Relaxed surfaces of Sm2Zr2O7 (Fd-3m)

Miller indices refer to the conventional cell with roughly a = 10.6 Å. A slab's termination, or an adsorbate's site, needn't be the most stable one. Unless it was free, the lattice is the bulk crystal's, which may come from another functional.

A (331) slab (70 O, 20 Sm and 20 Zr atoms), relaxed in r2SCAN with the first 44 atoms held:
110
Lattice="7.509 0 0 3.7545 16.3654 0 0 0 27.5479" pbc="T T F"
O 1.877 6.926 11.478
Zr 3.754 6.029 11.689
Zr 7.509 6.029 11.689
Sm 5.632 14.212 11.689
Zr 9.386 14.212 11.689
O 5.632 5.133 11.9
O 3.467 12.986 12.273
O 7.797 12.986 12.273
O 1.877 2.549 12.509
O 5.632 2.153 12.602
Sm 3.754 0.861 12.907
Sm 7.509 0.861 12.907
O 4.042 7.686 12.932
O 7.221 7.686 12.932
Zr 5.632 9.044 12.907
Sm 9.386 9.044 12.907
O 4.042 10.402 12.882
O 7.221 10.402 12.882
O 5.632 15.935 13.212
O 9.386 15.539 13.305
O 3.467 5.102 13.541
O 7.797 5.102 13.541
O 5.632 12.955 13.914
Zr 1.877 3.876 14.125
Sm 5.632 3.876 14.125
Zr 3.754 12.059 14.125
Zr 7.509 12.059 14.125
O 9.386 11.163 14.336
O 3.467 2.65 14.71
O 7.797 2.65 14.71
O 5.632 8.579 14.945
O 1.877 8.183 15.039
O 4.042 0.066 15.319
O 7.221 0.066 15.319
Sm 3.754 6.891 15.343
Sm 7.509 6.891 15.343
Sm 5.632 15.073 15.343
Zr 9.386 15.073 15.343
O 3.467 13.715 15.368
O 7.797 13.715 15.368
O 5.632 5.599 15.648
O 1.877 5.203 15.741
O 4.042 11.131 15.977
O 7.221 11.131 15.977
O 1.877 6.399 7.832
O 7.956 14.817 7.959
O 10.816 14.817 7.959
O 3.645 12.198 8.055
O 7.619 12.198 8.055
Zr 9.386 13.225 8.095
Sm 5.632 13.469 8.072
O 1.877 3.479 8.441
O 5.632 4.117 8.385
Sm 3.585 5.029 8.398
Sm 7.679 5.029 8.398
O 3.908 9.316 8.763
O 7.355 9.316 8.763
O 5.632 0.905 8.974
O 5.632 15.735 9.076
Sm 1.877 8.162 9.246
Zr 7.617 16.288 9.248
Zr 11.156 16.288 9.248
Zr 5.632 8.419 9.289
O 4.195 6.831 9.763
O 7.068 6.831 9.763
O 9.386 12.876 10.035
O 5.632 12.637 10.083
Sm 3.744 11.166 10.261
Sm 7.52 11.166 10.261
Zr 1.877 2.87 10.444
Sm 5.632 2.957 10.403
O 3.52 1.618 10.471
O 7.743 1.618 10.471
O 3.407 4.315 10.533
O 7.857 4.315 10.533
O 5.632 9.632 10.818
O 9.386 9.956 10.767
O 7.756 15.382 11.007
O 11.016 15.382 11.007
O 5.632 2.661 16.371
Zr 3.757 1.691 16.684
Zr 7.506 1.691 16.684
Zr 5.632 10.02 16.723
Sm 9.386 9.96 16.672
O 1.877 0.793 16.861
O 3.976 8.677 17.197
O 7.288 8.677 17.197
O 9.386 14.531 17.345
O 5.632 14.27 17.393
Sm 5.632 4.555 17.605
O 3.77 6.051 17.574
O 7.493 6.051 17.574
Sm 3.762 12.892 17.748
Sm 7.501 12.892 17.748
O 3.376 3.446 17.761
O 7.887 3.446 17.761
Zr 1.877 4.824 17.77
O 9.386 11.734 17.973
O 5.632 11.411 18.169
O 4.211 0.667 18.342
O 7.053 0.667 18.342
Zr 3.613 7.578 18.829
Zr 7.65 7.578 18.829
O 9.386 8.73 18.859
Sm 5.632 15.838 18.863
Zr 9.386 15.582 18.975
O 1.877 6.226 19.325
O 5.632 7.499 19.445
O 3.65 14.608 19.447
O 7.613 14.608 19.447

A (211) slab (70 O, 20 Sm and 20 Zr atoms), relaxed in r2SCAN with the first 38 atoms held:
110
Lattice="7.509 0 0 0 18.3932 0 0 0 26.2983" pbc="T T F"
O 1.877 2.064 11.314
O 1.877 6.663 11.314
O 4.042 8.195 11.899
O 7.221 8.195 11.899
O 4.042 12.794 11.899
O 7.221 12.794 11.899
Zr 0 6.131 12.065
Zr 3.754 6.131 12.065
Sm 0 15.328 12.065
Sm 3.754 15.328 12.065
O 0.288 4.067 12.231
O 3.467 4.067 12.231
O 0.288 17.862 12.231
O 3.467 17.862 12.231
O 5.632 5.599 12.817
O 5.632 10.198 12.817
Zr 1.877 3.066 13.149
Sm 5.632 3.066 13.149
O 1.877 9.963 13.149
Sm 1.877 12.262 13.149
Zr 5.632 12.262 13.149
O 1.877 14.561 13.149
O 5.632 0.532 13.481
O 5.632 14.326 13.481
O 0.288 2.064 14.067
O 3.467 2.064 14.067
O 0.288 6.663 14.067
O 3.467 6.663 14.067
Zr 0 0 14.233
Zr 3.754 0 14.233
Sm 0 9.197 14.233
Sm 3.754 9.197 14.233
O 4.042 11.731 14.399
O 7.221 11.731 14.399
O 4.042 16.329 14.399
O 7.221 16.329 14.399
O 1.877 4.067 14.985
O 1.877 17.862 14.985
O 3.656 15.481 7.627
O 6.272 7.177 7.661
O 0.795 16.484 7.663
O 0.145 11.415 7.765
Sm 7.413 9.311 7.887
Zr 7.363 18.062 7.856
O 5.703 3.721 8.529
O 2.162 12.998 8.631
O 1.662 8.319 8.736
Zr 2.129 15.053 8.729
O 5.807 17.502 8.68
Zr 5.724 5.679 8.752
O 1.948 3.905 8.938
Sm 5.49 15.073 8.905
Sm 1.893 6.165 9.136
O 5.547 12.716 9.235
O 0.488 0.726 9.388
Zr 0.173 12.337 9.527
O 0.152 14.42 9.597
O 3.589 0.66 9.812
Sm 3.729 2.886 9.945
O 4.099 5.888 9.911
Zr 3.657 12.336 9.917
Sm 0.121 3.061 10.02
O 7.271 5.58 9.991
O 7.125 10.021 9.956
O 3.639 14.484 10.038
O 4.079 10.247 10.092
O 1.893 16.36 10.502
O 1.799 11.569 10.759
Zr 1.974 18.327 10.841
Sm 1.924 9.337 10.886
O 5.708 2.27 11.036
O 5.636 16.093 11.047
Sm 5.508 18.334 10.988
Zr 5.58 9.341 11.104
Zr 5.58 15.184 15.194
O 5.708 3.861 15.262
Sm 5.508 6.19 15.311
O 5.636 8.431 15.251
Sm 1.924 15.187 15.413
Zr 1.974 6.197 15.457
O 1.799 12.956 15.54
O 1.893 8.164 15.796
O 4.079 14.277 16.206
O 7.271 0.551 16.307
Sm 0.121 3.07 16.278
O 3.639 10.04 16.26
O 7.125 14.503 16.342
O 4.099 0.243 16.387
Sm 3.729 3.245 16.353
Zr 3.657 12.188 16.381
O 3.589 5.471 16.486
O 0.152 10.104 16.702
Zr 0.173 12.188 16.771
O 0.488 5.405 16.91
O 5.547 11.808 17.064
Sm 1.893 18.359 17.163
O 1.948 2.226 17.36
Sm 5.49 9.451 17.393
Zr 5.724 0.452 17.547
O 5.807 7.022 17.618
Zr 2.129 9.471 17.57
O 1.662 16.206 17.562
O 2.162 11.527 17.668
O 5.703 2.41 17.769
Zr 7.363 6.462 18.442
Sm 7.413 15.213 18.412
O 0.145 13.109 18.533
O 0.795 8.04 18.636
O 6.272 17.347 18.637
O 3.656 9.043 18.671

A (331) slab (70 O, 20 Sm and 20 Zr atoms), relaxed in r2SCAN with the first 43 atoms held:
110
Lattice="7.509 0 0 3.7545 16.3654 0 0 0 28.0636" pbc="T T F"
Zr 3.754 6.029 11.782
Zr 7.509 6.029 11.782
Sm 5.632 14.212 11.782
Zr 9.386 14.212 11.782
O 5.632 5.133 11.993
O 3.467 12.986 12.367
O 7.797 12.986 12.367
O 1.877 2.549 12.602
O 5.632 2.153 12.696
Sm 3.754 0.861 13
Sm 7.509 0.861 13
O 4.042 7.686 13.025
O 7.221 7.686 13.025
Zr 5.632 9.044 13
Sm 9.386 9.044 13
O 4.042 10.402 12.976
O 7.221 10.402 12.976
O 5.632 15.935 13.305
O 9.386 15.539 13.398
O 3.467 5.102 13.634
O 7.797 5.102 13.634
O 5.632 12.955 14.007
Zr 1.877 3.876 14.218
Sm 5.632 3.876 14.218
Zr 3.754 12.059 14.218
Zr 7.509 12.059 14.218
O 9.386 11.163 14.43
O 3.467 2.65 14.803
O 7.797 2.65 14.803
O 5.632 8.579 15.039
O 1.877 8.183 15.132
O 4.042 0.066 15.412
O 7.221 0.066 15.412
Sm 3.754 6.891 15.437
Sm 7.509 6.891 15.437
Sm 5.632 15.073 15.437
Zr 9.386 15.073 15.437
O 3.467 13.715 15.461
O 7.797 13.715 15.461
O 5.632 5.599 15.741
O 1.877 5.203 15.834
O 4.042 11.131 16.07
O 7.221 11.131 16.07
O 5.632 6.883 7.758
O 1.877 6.59 8.001
Sm 3.827 5.494 8.342
Sm 7.437 5.494 8.342
O 1.877 3.651 8.416
O 5.632 4.064 8.542
O 9.386 16.34 8.681
O 3.885 9.542 8.919
O 7.379 9.542 8.919
O 5.632 16.006 8.864
Zr 5.632 8.432 9.136
Zr 3.774 0.024 9.418
Zr 7.49 0.024 9.418
Sm 9.386 8.347 9.372
O 4.153 7.016 10.03
O 7.11 7.016 10.03
Zr 1.877 3.116 10.236
O 9.386 12.967 10.217
O 3.638 1.715 10.338
O 7.625 1.715 10.338
O 5.632 12.538 10.367
Sm 5.632 3.276 10.55
O 3.441 4.395 10.551
O 7.822 4.395 10.551
Sm 3.793 11.199 10.591
Sm 7.47 11.199 10.591
O 5.632 9.53 11.004
O 9.386 9.989 11.021
O 3.617 15.484 11.156
O 7.647 15.484 11.156
O 1.877 6.914 11.595
Sm 9.386 10.079 16.444
O 5.632 2.715 16.468
Zr 5.632 9.97 16.595
Zr 3.784 1.725 16.72
Zr 7.48 1.725 16.72
O 1.877 0.824 16.941
O 3.996 8.736 17.31
O 7.267 8.736 17.31
O 5.632 14.203 17.599
O 9.386 14.405 17.563
Zr 1.877 4.755 17.719
Sm 5.632 4.685 17.809
O 3.494 6.092 17.837
O 7.769 6.092 17.837
O 3.415 3.448 17.864
O 7.848 3.448 17.864
Sm 3.751 12.951 18.214
Sm 7.512 12.951 18.214
O 5.632 11.269 18.307
O 9.386 11.423 18.269
O 4.224 0.713 18.397
O 7.04 0.713 18.397
Sm 5.632 15.948 18.929
Zr 3.862 7.773 19.041
Zr 7.401 7.773 19.041
Zr 9.386 15.69 19.061
O 5.632 6.736 19.356
O 1.877 8.082 19.497
O 3.661 14.78 19.616
O 7.602 14.78 19.616
Zr 5.632 10.834 20.235
O 4.205 9.264 20.321
O 7.058 9.264 20.321
Sm 9.386 10.524 20.255
O 3.848 11.86 20.317
O 7.415 11.86 20.317

A (110) slab (42 O, 12 Sm and 12 Zr atoms), relaxed in r2SCAN with the first 22 atoms held:
66
Lattice="7.509 0 0 0 10.6193 0 0 0 25.1338" pbc="T T F"
O 0.288 1.327 11.484
O 3.467 1.327 11.484
O 4.042 9.292 11.484
O 7.221 9.292 11.484
Zr 1.877 2.655 11.772
Sm 5.632 2.655 11.772
Sm 1.877 7.964 11.772
Zr 5.632 7.964 11.772
O 0.288 3.982 12.06
O 3.467 3.982 12.06
O 4.042 6.637 12.06
O 7.221 6.637 12.06
Sm 0 0 13.649
Sm 3.754 0 13.649
O 5.632 1.327 13.649
O 1.877 1.734 13.649
O 5.632 4.389 13.649
Zr 0 5.31 13.649
Zr 3.754 5.31 13.649
O 1.877 6.23 13.649
O 5.632 8.885 13.649
O 1.877 9.292 13.649
O 0.091 3.852 7.791
O 3.663 3.852 7.791
O 3.845 6.768 7.791
O 7.418 6.768 7.791
Zr 1.877 2.851 8.089
Zr 5.632 7.768 8.089
Sm 5.632 2.588 8.163
Sm 1.877 8.032 8.163
O 0.476 1.34 8.379
O 3.278 1.34 8.379
O 4.231 9.279 8.379
O 7.033 9.279 8.379
Sm 0 5.31 9.593
Sm 3.754 5.31 9.593
Zr 0 0 9.768
Zr 3.754 0 9.768
O 5.632 1.01 9.875
O 1.877 3.689 9.885
O 5.632 3.945 9.904
O 1.877 6.674 9.904
O 5.632 6.93 9.885
O 1.877 9.609 9.875
O 0.308 3.977 15.254
O 3.447 3.977 15.254
O 4.062 6.642 15.254
O 7.201 6.642 15.254
Sm 5.632 2.845 15.404
Sm 1.877 7.774 15.404
Zr 1.877 2.72 15.694
Zr 5.632 7.899 15.694
O 0.126 1.386 16.007
O 3.628 1.386 16.007
O 3.881 9.233 16.007
O 7.383 9.233 16.007
Sm 0 5.31 17.202
Sm 3.754 5.31 17.202
O 5.632 4.01 17.298
O 1.877 6.61 17.298
Zr 0 0 17.364
Zr 3.754 0 17.364
O 1.877 3.692 17.429
O 5.632 6.927 17.429
O 5.632 0.107 18.084
O 1.877 10.513 18.084

A (111) slab (56 O, 16 Sm and 16 Zr atoms), relaxed in r2SCAN with the first 38 atoms held:
88
Lattice="7.509 0 0 0 13.0059 0 0 0 27.7221" pbc="T T F"
Zr 0 0 11.797
Zr 3.754 0 11.797
Zr 1.877 3.251 11.797
Sm 5.632 3.251 11.797
Zr 0 6.503 11.797
Zr 3.754 6.503 11.797
Sm 1.877 9.754 11.797
Zr 5.632 9.754 11.797
O 0.288 2.002 12.328
O 3.467 2.002 12.328
O 5.632 5.751 12.328
O 4.042 8.505 12.328
O 7.221 8.505 12.328
O 1.877 12.254 12.328
O 1.877 3.584 13.861
O 0.288 6.337 13.861
O 3.467 6.337 13.861
O 5.632 10.087 13.861
O 4.042 12.84 13.861
O 7.221 12.84 13.861
O 5.632 3.251 14.096
O 1.877 9.754 14.096
Sm 0 2.168 14.862
Sm 3.754 2.168 14.862
Zr 1.877 5.419 14.862
Sm 5.632 5.419 14.862
Sm 0 8.671 14.862
Sm 3.754 8.671 14.862
Sm 1.877 11.922 14.862
Zr 5.632 11.922 14.862
O 1.877 1.084 15.629
O 5.632 7.587 15.629
O 5.632 0.752 15.863
O 0.288 4.501 15.863
O 3.467 4.501 15.863
O 1.877 7.255 15.863
O 4.042 11.004 15.863
O 7.221 11.004 15.863
O 3.585 1.998 7.773
O 1.929 12.099 7.768
O 1.855 5.354 8.019
O 3.847 8.606 8.021
O 5.578 11.993 8.057
Zr 2.072 0.91 8.552
Sm 3.768 10.761 8.73
Sm 3.525 4.108 8.83
Sm 2.072 7.477 8.83
Sm 5.432 1.006 8.9
Sm 0.023 11.137 8.863
Sm 0.062 4.518 8.987
Zr 5.451 7.709 8.976
O 5.691 3.29 9.406
O 4.065 6.362 9.538
O 5.904 9.553 9.545
O 1.726 9.707 9.506
O 0.265 0.364 9.586
O 1.697 2.855 9.599
O 7.149 6.686 9.617
O 3.42 0.2 9.757
O 4.053 10.992 11.144
O 5.612 0.752 11.218
O 3.443 4.441 11.2
O 0.309 4.528 11.239
O 1.9 7.185 11.159
O 7.199 11.083 11.232
O 5.632 5.304 17.173
O 0.108 8.718 17.167
O 3.646 8.718 17.167
O 1.877 11.779 17.171
O 3.922 2.264 17.256
O 7.341 2.264 17.259
Sm 5.632 7.589 17.842
Sm 1.878 1.104 17.852
Zr 3.799 4.334 17.891
Zr 7.464 4.334 17.891
Zr 1.877 7.711 17.899
Zr 0.111 10.742 17.893
Zr 3.643 10.742 17.893
Zr 5.632 0.992 17.97
O 1.878 3.7 18.393
O 0.376 6.319 18.406
O 3.379 6.319 18.405
O 5.632 10.138 18.388
O 4.077 12.713 18.42
O 7.185 12.712 18.421
O 1.877 9.725 18.776
O 5.631 3.712 18.992
O 5.629 2.359 19.53

A (111) slab (112 O, 32 Sm and 32 Zr atoms), relaxed in r2SCAN with the first 76 atoms held:
176
Lattice="15.0179 0 0 -7.509 13.0059 0 0 0 27.7221" pbc="T T F"
O -1.877 3.584 11.859
O 5.632 3.584 11.859
O -3.467 6.337 11.859
O -0.288 6.337 11.859
O 4.042 6.337 11.859
O 7.221 6.337 11.859
O -5.632 10.087 11.859
O 1.877 10.087 11.859
O -7.221 12.84 11.859
O -4.042 12.84 11.859
O 0.288 12.84 11.859
O 3.467 12.84 11.859
O 1.877 3.251 12.093
O 9.386 3.251 12.093
O -1.877 9.754 12.093
O 5.632 9.754 12.093
Sm 0 2.168 12.86
Sm 3.754 2.168 12.86
Sm 7.509 2.168 12.86
Sm 11.263 2.168 12.86
Zr -1.877 5.419 12.86
Sm 1.877 5.419 12.86
Zr 5.632 5.419 12.86
Sm 9.386 5.419 12.86
Sm -3.754 8.671 12.86
Sm 0 8.671 12.86
Sm 3.754 8.671 12.86
Sm 7.509 8.671 12.86
Zr -5.632 11.922 12.86
Sm -1.877 11.922 12.86
Zr 1.877 11.922 12.86
Sm 5.632 11.922 12.86
O 5.632 1.084 13.626
O 13.141 1.084 13.626
O 1.877 7.587 13.626
O 9.386 7.587 13.626
O 1.877 0.752 13.861
O 9.386 0.752 13.861
O -0.288 4.501 13.861
O 4.042 4.501 13.861
O 7.221 4.501 13.861
O 11.551 4.501 13.861
O -1.877 7.255 13.861
O 5.632 7.255 13.861
O -4.042 11.004 13.861
O 0.288 11.004 13.861
O 3.467 11.004 13.861
O 7.797 11.004 13.861
O 0.288 2.334 15.394
O 3.467 2.334 15.394
O 7.797 2.334 15.394
O 10.976 2.334 15.394
O 1.877 5.087 15.394
O 9.386 5.087 15.394
O -3.467 8.837 15.394
O -0.288 8.837 15.394
O 4.042 8.837 15.394
O 7.221 8.837 15.394
O -1.877 11.59 15.394
O 5.632 11.59 15.394
Zr 1.877 1.084 15.925
Sm 5.632 1.084 15.925
Zr 9.386 1.084 15.925
Sm 13.141 1.084 15.925
Zr 0 4.335 15.925
Zr 3.754 4.335 15.925
Zr 7.509 4.335 15.925
Zr 11.263 4.335 15.925
Zr -1.877 7.587 15.925
Sm 1.877 7.587 15.925
Zr 5.632 7.587 15.925
Sm 9.386 7.587 15.925
Zr -3.754 10.838 15.925
Zr 0 10.838 15.925
Zr 3.754 10.838 15.925
Zr 7.509 10.838 15.925
O 5.632 1.069 8.955
O 1.864 7.594 8.955
O 9.399 7.594 8.955
O 1.956 0.654 9.282
O 9.308 0.654 9.282
O 4.09 4.529 9.307
O 7.173 4.529 9.307
O -0.333 4.618 9.282
O 11.597 4.618 9.282
O -1.877 7.174 9.311
O 5.632 7.199 9.307
O -4.112 11.045 9.311
O 0.357 11.045 9.311
O 3.343 10.985 9.282
O 7.92 10.985 9.282
Zr 3.897 0.037 9.838
Zr 7.366 0.037 9.838
Zr 5.632 3.132 9.85
Zr 0.103 6.608 9.838
Zr 3.651 6.563 9.85
Zr 7.612 6.563 9.85
Zr 11.16 6.608 9.838
Zr 1.838 9.613 9.838
Zr 9.426 9.613 9.838
Sm 1.97 3.305 9.854
Sm 9.293 3.305 9.854
Zr -1.877 3.415 9.87
Sm 5.632 9.647 9.854
Sm -1.877 9.754 9.892
Zr -7.367 12.924 9.87
Zr 3.613 12.924 9.87
O -0.335 1.974 10.111
O 11.599 1.974 10.111
O 5.632 12.309 10.111
O 3.862 2.112 10.514
O 7.402 2.112 10.514
O 1.883 5.54 10.514
O 9.381 5.54 10.514
O -3.843 8.62 10.525
O 0.088 8.62 10.525
O 3.653 8.606 10.514
O 7.611 8.606 10.514
O -1.877 12.024 10.525
O -1.877 3.553 16.386
O 5.632 3.596 16.448
O 4.053 6.331 16.448
O 7.211 6.331 16.448
O -7.248 12.855 16.386
O 3.494 12.855 16.386
O -3.43 6.281 16.498
O -0.325 6.281 16.498
O -5.661 10.147 16.498
O 1.907 10.147 16.498
O -4.109 12.836 16.498
O 0.354 12.836 16.498
O 1.674 1.519 18.02
O 9.59 1.519 18.02
O 0.275 3.941 18.02
O 10.988 3.941 18.02
O 3.483 4.179 17.957
O 7.78 4.179 17.957
O 5.632 7.9 17.957
O -1.877 7.994 17.959
O -3.402 10.635 17.959
O -0.352 10.635 17.959
O 4.233 10.797 18.02
O 7.03 10.797 18.02
O 5.632 1.069 18.124
O 1.864 7.594 18.124
O 9.399 7.594 18.124
O 13.141 1.084 18.493
Sm -1.877 3.466 18.658
Sm -7.323 12.899 18.658
Sm 3.569 12.899 18.658
Sm 5.632 3.235 18.992
Sm 3.74 6.511 18.992
Sm 7.523 6.511 18.992
Sm -3.719 6.618 18.993
Sm -0.035 6.618 18.993
Sm -5.514 9.728 18.993
Sm 1.76 9.728 18.993
Sm -3.672 12.918 18.993
Sm -0.082 12.918 18.993
Zr 2.141 3.404 19.103
Zr 9.123 3.404 19.103
Zr 5.632 9.45 19.103
Zr -1.877 9.754 19.235
O -1.877 5.419 19.624
O 5.632 5.419 19.575
O -5.631 11.922 19.624
O 1.877 11.922 19.624
O 3.615 2.279 19.886
O 7.648 2.279 19.886
O 1.904 5.243 19.886
O 9.36 5.243 19.886
O 3.92 8.736 19.886
O 7.343 8.736 19.886
O -3.612 8.753 19.917
O -0.143 8.753 19.917
O -1.877 11.757 19.917
